Relaxed surfaces of TiC (Fm-3m)

Miller indices refer to the conventional cell with roughly a = 4.3 Å. A slab's termination, or an adsorbate's site, needn't be the most stable one. Unless it was free, the lattice is the bulk crystal's, which may come from another functional.

A (100) slab (7 C and 7 Ti atoms), relaxed in r2SCAN+rVV10:
14
Lattice="3.0553 0 0 0 3.0553 0 0 0 27.6624" pbc="T T F"
C 1.528 1.528 7.319
Ti 0 0 7.422
C 0 0 9.496
Ti 1.528 1.528 9.529
Ti 0 0 11.678
C 1.528 1.528 11.662
C 0 0 13.831
Ti 1.528 1.528 13.831
Ti 0 0 15.984
C 1.528 1.528 16
Ti 1.528 1.528 18.133
C 0 0 18.166
Ti 0 0 20.241
C 1.528 1.528 20.343
